Relaxed structures: P-3m1 TiS2(0001) on R-3c InF3(11-20)

9 cells of TiS2(0001) on 2 of InF3(11-20), with [1-100] along [1-10-1]; the film is strained by −0.7% and −3.5% in the plane and +2.2% along its normal. The learned potential PET-MAD placed the film on the substrate, for up to three pairs of terminations. DFT then relaxed up to 6 Å on each side of the interface, with the rest of the substrate held and the rest of the film rigid, and the same atoms of each slab alone.

The interface (96 F, 32 In, 72 S and 36 Ti atoms), relaxed in r2SCAN+rVV10:
236
Lattice="5.7461 0 0 2.5005 15.1379 0 0 0 57.6" pbc="T T F"
F 3.531 0.507 6.802
F 4.781 8.076 6.802
F 2.766 3.134 6.918
F 4.016 10.703 6.918
F 3.808 5.659 7.969
F 5.058 13.228 7.969
In 3.325 3.781 8.646
In 4.289 7.566 8.593
In 4.576 11.35 8.646
In 5.54 15.135 8.593
F 3.218 1.873 9.503
F 6.029 6.965 9.534
F 4.469 9.441 9.503
F 7.279 14.534 9.534
F 1.592 4.413 9.569
F 2.842 11.982 9.569
F 4.576 4.265 10.228
F 3.035 7.103 10.18
F 5.826 11.834 10.228
F 4.285 14.672 10.18
F 0.319 1.905 10.426
F 1.57 9.474 10.426
In 0.036 0.006 11.224
In 1.286 7.575 11.224
In 6.333 3.791 11.254
In 7.583 11.36 11.254
F 6.683 5.687 12.017
F 7.933 13.256 12.017
F 3.984 0.559 12.124
F 2.4 3.23 12.117
F 5.234 8.128 12.124
F 3.65 10.799 12.117
F 1.115 0.6 12.879
F 5.269 3.182 12.908
F 2.365 8.168 12.879
F 6.519 10.751 12.908
F 3.811 5.677 12.994
F 5.061 13.246 12.994
In 2.873 0 13.799
In 3.498 3.785 13.799
In 4.123 7.569 13.799
In 4.748 11.353 13.799
F 3.186 1.892 14.605
F 4.436 9.461 14.605
F 1.705 4.384 14.667
F 5.916 6.969 14.667
F 2.956 11.953 14.667
F 7.166 14.538 14.667
F 0.313 1.892 15.535
F 4.579 4.384 15.473
F 3.043 6.969 15.473
F 1.563 9.461 15.535
F 5.829 11.953 15.473
F 4.293 14.538 15.473
In 0 0 16.341
In 0.625 3.785 16.341
In 1.25 7.569 16.341
In 1.875 11.353 16.341
F 0.938 5.677 17.146
F 2.188 13.246 17.146
F 3.953 0.6 17.209
F 2.418 3.185 17.209
F 5.204 8.169 17.209
F 3.668 10.754 17.209
F 1.08 0.6 18.014
F 5.291 3.185 18.014
F 2.33 8.169 18.014
F 6.541 10.754 18.014
F 3.811 5.677 18.076
F 5.061 13.246 18.076
In 2.873 0 18.882
In 3.498 3.785 18.882
In 4.123 7.569 18.882
In 4.748 11.353 18.882
F 3.186 1.892 19.688
F 1.705 4.384 19.75
F 5.916 6.969 19.75
F 4.436 9.461 19.688
F 2.956 11.953 19.75
F 7.166 14.538 19.75
F 0.313 1.892 20.618
F 4.579 4.384 20.555
F 3.043 6.969 20.555
F 1.563 9.461 20.618
F 5.829 11.953 20.555
F 4.293 14.538 20.555
In 0 0 21.423
In 0.625 3.785 21.423
In 1.25 7.569 21.423
In 1.875 11.353 21.423
F 6.681 5.681 22.207
F 2.199 13.239 22.218
F 3.654 10.784 22.34
F 3.969 0.534 22.354
F 2.371 3.203 22.396
F 5.218 8.141 22.354
F 1.098 0.529 23.086
F 5.229 3.228 23.061
F 2.333 8.165 23.09
F 6.55 10.794 23.115
F 3.762 5.672 23.309
F 5.072 13.239 23.29
In 2.849 0.015 24.033
In 4.081 7.58 24.022
In 4.766 11.329 24.008
In 3.501 3.762 24.078
F 3.328 1.841 24.837
F 4.404 9.468 24.814
F 5.845 6.955 24.879
F 3.016 11.955 24.941
F 1.751 4.306 24.992
F 7.098 14.544 24.982
F 0.535 1.801 25.344
F 7.257 9.445 25.642
F 4.631 4.186 25.791
F 3.026 7.08 25.777
F 5.777 11.879 25.773
F 4.352 14.593 25.806
In 0.032 0.143 26.505
In 6.924 7.53 26.549
In 7.6 11.337 26.524
In 0.642 3.525 26.635
F 7.903 13.359 27.245
F 6.662 5.564 27.257
F 5.243 1.723 27.633
F 2.147 2.726 27.592
F 5.7 8.44 27.751
F 2.662 10.311 27.952
S 0.49 0.056 30.241
S 6.145 3.449 30.235
S 3.229 5.13 30.25
S 3.318 1.748 30.252
S 6.067 6.806 30.285
S 3.154 8.486 30.284
S 5.986 10.172 30.293
S 3.074 11.856 30.315
S 5.9 13.515 30.275
Ti 4.307 0.09 31.689
Ti 1.398 1.768 31.668
Ti 4.219 3.447 31.671
Ti 1.311 5.135 31.7
Ti 4.147 6.808 31.709
Ti 6.983 8.494 31.718
Ti 4.072 10.17 31.723
Ti 6.905 11.854 31.736
Ti 3.986 13.531 31.738
S 2.391 0.11 33.125
S 5.23 1.778 33.107
S 2.306 3.449 33.11
S 5.135 5.12 33.128
S 2.225 6.807 33.143
S 5.058 8.493 33.15
S 7.802 13.569 33.148
S 2.146 10.178 33.159
S 4.977 11.87 33.162
S 0.465 0.106 36.071
S 3.297 1.788 36.071
S 6.128 3.47 36.071
S 3.214 5.152 36.071
S 6.046 6.834 36.071
S 3.131 8.516 36.071
S 5.963 10.198 36.071
S 3.048 11.88 36.071
S 5.88 13.562 36.071
Ti 4.291 0.115 37.507
Ti 1.377 1.796 37.507
Ti 4.209 3.478 37.507
Ti 1.294 5.16 37.507
Ti 4.126 6.842 37.507
Ti 6.957 8.524 37.507
Ti 4.043 10.206 37.507
Ti 6.875 11.888 37.507
Ti 3.96 13.57 37.507
S 2.37 0.122 38.943
S 5.202 1.804 38.943
S 2.287 3.486 38.943
S 5.119 5.168 38.943
S 2.204 6.85 38.943
S 5.036 8.532 38.943
S 2.122 10.214 38.943
S 4.953 11.896 38.943
S 7.785 13.578 38.943
S 0.465 0.106 41.921
S 3.297 1.788 41.921
S 6.128 3.47 41.921
S 3.214 5.152 41.921
S 6.046 6.834 41.921
S 3.131 8.516 41.921
S 5.963 10.198 41.921
S 3.048 11.88 41.921
S 5.88 13.562 41.921
Ti 4.291 0.115 43.357
Ti 1.377 1.796 43.357
Ti 4.209 3.478 43.357
Ti 1.294 5.16 43.357
Ti 4.126 6.842 43.357
Ti 6.957 8.524 43.357
Ti 4.043 10.206 43.357
Ti 6.875 11.888 43.357
Ti 3.96 13.57 43.357
S 2.37 0.122 44.793
S 5.202 1.804 44.793
S 2.287 3.486 44.793
S 5.119 5.168 44.793
S 2.204 6.85 44.793
S 5.036 8.532 44.793
S 2.122 10.214 44.793
S 4.953 11.896 44.793
S 7.785 13.578 44.793
S 0.438 0.14 47.736
S 3.27 1.822 47.736
S 6.102 3.504 47.736
S 3.187 5.186 47.736
S 6.019 6.868 47.736
S 3.104 8.55 47.736
S 5.936 10.232 47.736
S 3.022 11.914 47.736
S 5.853 13.596 47.736
Ti 4.263 0.14 49.169
Ti 1.349 1.822 49.169
Ti 4.181 3.504 49.169
Ti 1.266 5.186 49.169
Ti 4.098 6.868 49.169
Ti 6.929 8.55 49.169
Ti 4.015 10.232 49.169
Ti 6.847 11.914 49.169
Ti 3.932 13.596 49.169
S 2.344 0.154 50.61
S 5.175 1.837 50.61
S 2.261 3.519 50.61
S 5.092 5.2 50.61
S 2.178 6.882 50.61
S 5.01 8.564 50.61
S 2.095 10.246 50.61
S 4.927 11.928 50.61
S 7.758 13.61 50.61

The strained slab of P-3m1 TiS2(0001) alone (72 S and 36 Ti atoms), relaxed in r2SCAN+rVV10:
108
Lattice="5.7461 0 0 2.5005 15.1379 0 0 0 33.6" pbc="T T F"
S 0.477 0.073 6.62
S 3.31 1.754 6.62
S 6.14 3.436 6.621
S 3.226 5.117 6.62
S 6.058 6.8 6.619
S 3.142 8.482 6.62
S 5.974 10.163 6.621
S 3.061 11.846 6.621
S 5.893 13.528 6.62
Ti 4.305 0.082 8.061
Ti 1.39 1.763 8.061
Ti 4.222 3.446 8.063
Ti 1.305 5.128 8.064
Ti 4.136 6.81 8.055
Ti 6.968 8.492 8.064
Ti 4.056 10.173 8.062
Ti 6.889 11.856 8.061
Ti 3.974 13.537 8.063
S 2.384 0.089 9.494
S 5.216 1.771 9.493
S 2.3 3.452 9.494
S 5.131 5.135 9.493
S 2.219 6.817 9.494
S 5.048 8.497 9.494
S 2.135 10.181 9.495
S 4.968 11.862 9.495
S 7.799 13.544 9.494
S 0.454 0.108 12.442
S 3.286 1.79 12.442
S 6.117 3.472 12.442
S 3.203 5.154 12.442
S 6.035 6.836 12.442
S 3.12 8.518 12.442
S 5.952 10.2 12.442
S 3.037 11.882 12.442
S 5.869 13.564 12.442
Ti 4.28 0.116 13.878
Ti 1.366 1.798 13.878
Ti 4.198 3.48 13.878
Ti 1.283 5.162 13.878
Ti 4.115 6.844 13.878
Ti 6.947 8.526 13.878
Ti 4.032 10.208 13.878
Ti 6.864 11.89 13.878
Ti 3.949 13.572 13.878
S 2.359 0.124 15.314
S 5.191 1.806 15.314
S 2.276 3.488 15.314
S 5.108 5.17 15.314
S 2.193 6.852 15.314
S 5.025 8.534 15.314
S 2.111 10.216 15.314
S 4.942 11.898 15.314
S 7.774 13.58 15.314
S 0.454 0.108 18.291
S 3.286 1.79 18.291
S 6.117 3.472 18.291
S 3.203 5.154 18.291
S 6.035 6.836 18.291
S 3.12 8.518 18.291
S 5.952 10.2 18.291
S 3.037 11.882 18.291
S 5.869 13.564 18.291
Ti 4.28 0.116 19.727
Ti 1.366 1.798 19.727
Ti 4.198 3.48 19.727
Ti 1.283 5.162 19.727
Ti 4.115 6.844 19.727
Ti 6.947 8.526 19.727
Ti 4.032 10.208 19.727
Ti 6.864 11.89 19.727
Ti 3.949 13.572 19.727
S 2.359 0.124 21.163
S 5.191 1.806 21.163
S 2.276 3.488 21.163
S 5.108 5.17 21.163
S 2.193 6.852 21.163
S 5.025 8.534 21.163
S 2.111 10.216 21.163
S 4.942 11.898 21.163
S 7.774 13.58 21.163
S 0.427 0.141 24.107
S 3.259 1.823 24.107
S 6.091 3.505 24.107
S 3.176 5.187 24.107
S 6.008 6.869 24.107
S 3.093 8.551 24.107
S 5.925 10.233 24.107
S 3.011 11.915 24.107
S 5.842 13.597 24.107
Ti 4.252 0.142 25.539
Ti 1.338 1.824 25.539
Ti 4.17 3.506 25.539
Ti 1.255 5.188 25.539
Ti 4.087 6.87 25.539
Ti 6.918 8.552 25.539
Ti 4.004 10.234 25.539
Ti 6.836 11.916 25.539
Ti 3.921 13.598 25.539
S 2.333 0.156 26.981
S 5.164 1.838 26.981
S 2.25 3.52 26.981
S 5.081 5.202 26.981
S 2.167 6.884 26.981
S 4.999 8.566 26.981
S 2.084 10.248 26.981
S 4.916 11.93 26.981
S 7.747 13.612 26.981
